Relaxed structures: ZnSe/MgS0.8125Te0.1875 on GaAs(110)

Each layer is strained to the substrate's lattice, and an alloy is one quasirandom cell.

Bulk MgS0.8125Te0.1875, strained in its (110) plane (MgS0.8125Te0.1875), relaxed in r2SCAN+rVV10:
{"group": "Pm", "cell": {"a": 8.399, "b": 7.992, "c": 11.302, "beta": 90.0}, "sites": [["Mg", "1a", 0.1012, 0, 0.2576], ["Mg", "1a", 0.1227, 0, 0.7416], ["Mg", "1a", 0.628, 0, 0.7426], ["Mg", "1a", 0.6478, 0, 0.2577], ["Mg", "1b", 0.1009, 0.5, 0.7574], ["Mg", "1b", 0.1032, 0.5, 0.2612], ["Mg", "1b", 0.6443, 0.5, 0.26], ["Mg", "1b", 0.6479, 0.5, 0.7579], ["Mg", "2c", 0.3743, 0.2501, 0.9679], ["Mg", "2c", 0.3763, 0.2318, 0.484], ["Mg", "2c", 0.8759, 0.248, 0.0017], ["Mg", "2c", 0.8759, 0.2487, 0.5063], ["S", "1a", 0.3757, 0, 0.6258], ["S", "1a", 0.8746, 0, 0.1265], ["S", "1a", 0.875, 0, 0.6281], ["S", "1b", 0.8743, 0.5, 0.6265], ["S", "1b", 0.8745, 0.5, 0.1268], ["S", "2c", 0.1125, 0.2442, 0.8724], ["S", "2c", 0.115, 0.2471, 0.383], ["S", "2c", 0.6364, 0.2475, 0.3827], ["S", "2c", 0.6374, 0.2444, 0.8733], ["Te", "1a", 0.3745, 0, 0.1289], ["Te", "1b", 0.3734, 0.5, 0.1283], ["Te", "1b", 0.3746, 0.5, 0.6301]]}

A superlattice of the two layers (32 Mg, 26 S, 32 Se, 6 Te and 32 Zn atoms), relaxed in r2SCAN:
128
Lattice="7.9917 0 0 0 11.302 0 0 0 32.7624" pbc="T T T"
Zn 0.02 0.067 0.934
Zn 3.975 0.067 0.934
Se 1.997 4.288 1.014
Zn 0.013 5.697 0.982
Zn 3.982 5.697 0.982
Se 5.993 9.966 1.002
Se 5.993 4.315 1.083
Se 1.997 9.952 1.059
Se 3.998 1.461 2.973
Se 7.988 1.461 2.973
Zn 1.997 2.873 3.007
Se 3.999 7.132 2.982
Se 7.987 7.132 2.982
Zn 5.993 8.565 3.013
Zn 5.993 2.882 3.052
Zn 1.997 8.541 3.051
Zn 3.996 0.064 4.988
Zn 7.991 0.064 4.988
Se 1.997 4.295 5.002
Se 5.993 4.302 5.032
Zn 0 5.714 4.986
Zn 3.994 5.714 4.986
Se 1.997 9.955 5.033
Se 5.993 9.952 5.02
Se 0.001 1.472 6.999
Se 3.995 1.472 6.999
Zn 1.998 2.889 7.011
Zn 5.994 2.883 7.023
Se 0.001 7.119 6.999
Se 3.995 7.119 6.999
Zn 1.998 8.534 7.023
Zn 5.994 8.534 7.017
Zn 0.001 0.061 9.004
Zn 3.996 0.061 9.004
Se 1.998 4.295 9.017
Se 5.994 4.299 9.016
Zn 0.002 5.71 9.004
Zn 3.995 5.71 9.004
Se 1.998 9.949 9.016
Se 5.994 9.948 9.016
Se 0.002 1.473 11.006
Se 3.996 1.473 11.006
Zn 1.999 2.89 11.028
Zn 5.995 2.883 11.011
Se 0.002 7.12 11.005
Se 3.996 7.12 11.005
Zn 1.999 8.534 11.012
Zn 5.995 8.535 11.019
Zn 0.002 0.064 13.006
Zn 3.996 0.064 13.006
Se 1.999 4.289 13.044
Se 5.995 4.296 13.007
Zn 0.003 5.713 13.006
Zn 3.995 5.713 13.006
Se 1.999 9.95 13.006
Se 5.995 9.949 13.021
Se 3.999 1.449 15.022
Se 7.991 1.449 15.022
Zn 5.995 2.869 14.992
Se 4 7.122 15.008
Se 7.989 7.122 15.008
Zn 1.999 8.535 14.998
Zn 5.995 8.552 15.033
Zn 1.999 2.865 15.052
S 5.994 4.173 16.929
S 1.998 4.156 17.012
Mg 0.007 5.537 17.027
Mg 3.989 5.537 17.027
S 1.998 9.816 16.955
S 5.994 9.82 17.008
Mg 0.014 11.214 17.089
Mg 3.983 11.214 17.089
Mg 5.994 2.688 18.844
Mg 1.998 8.314 18.855
Mg 5.994 8.269 18.898
S 0.046 1.398 19.035
S 3.95 1.398 19.035
S 0.025 6.908 19.036
S 3.971 6.908 19.036
Mg 1.998 2.868 19.092
Mg 4.002 0.29 21.214
Mg 7.985 0.29 21.214
Te 5.994 4.113 21.166
S 1.998 4.171 21.212
Mg 0.144 5.76 21.214
Mg 3.851 5.76 21.214
Te 1.998 9.78 21.157
Te 5.994 9.779 21.17
Mg 1.998 2.851 23.318
S 0.044 1.378 23.403
S 3.952 1.378 23.403
S 0.019 6.924 23.384
S 3.976 6.924 23.384
Mg 5.994 2.684 23.476
Mg 1.998 8.335 23.463
Mg 5.994 8.305 23.456
S 1.998 4.152 25.381
S 5.993 4.164 25.381
Mg 0.009 5.527 25.388
Mg 3.986 5.527 25.388
S 1.998 9.807 25.378
S 5.993 9.817 25.377
Mg 0.022 11.222 25.39
Mg 3.973 11.222 25.39
Mg 5.993 2.679 27.284
Mg 1.998 8.326 27.286
Mg 5.993 8.299 27.294
S 0.043 1.375 27.381
S 3.952 1.375 27.381
Mg 1.998 2.847 27.44
S 0.018 6.918 27.395
S 3.977 6.918 27.395
S 1.998 4.173 29.541
Mg 4.002 0.287 29.578
Mg 7.985 0.287 29.578
Te 5.993 4.109 29.59
Mg 0.142 5.757 29.574
Mg 3.853 5.757 29.574
Te 1.998 9.782 29.58
Te 5.993 9.781 29.57
Mg 1.998 2.875 31.649
S 0.049 1.403 31.765
S 3.946 1.403 31.765
S 0.024 6.927 31.756
S 3.971 6.927 31.756
Mg 5.993 8.28 31.839
Mg 5.993 2.684 31.907
Mg 1.997 8.329 31.878
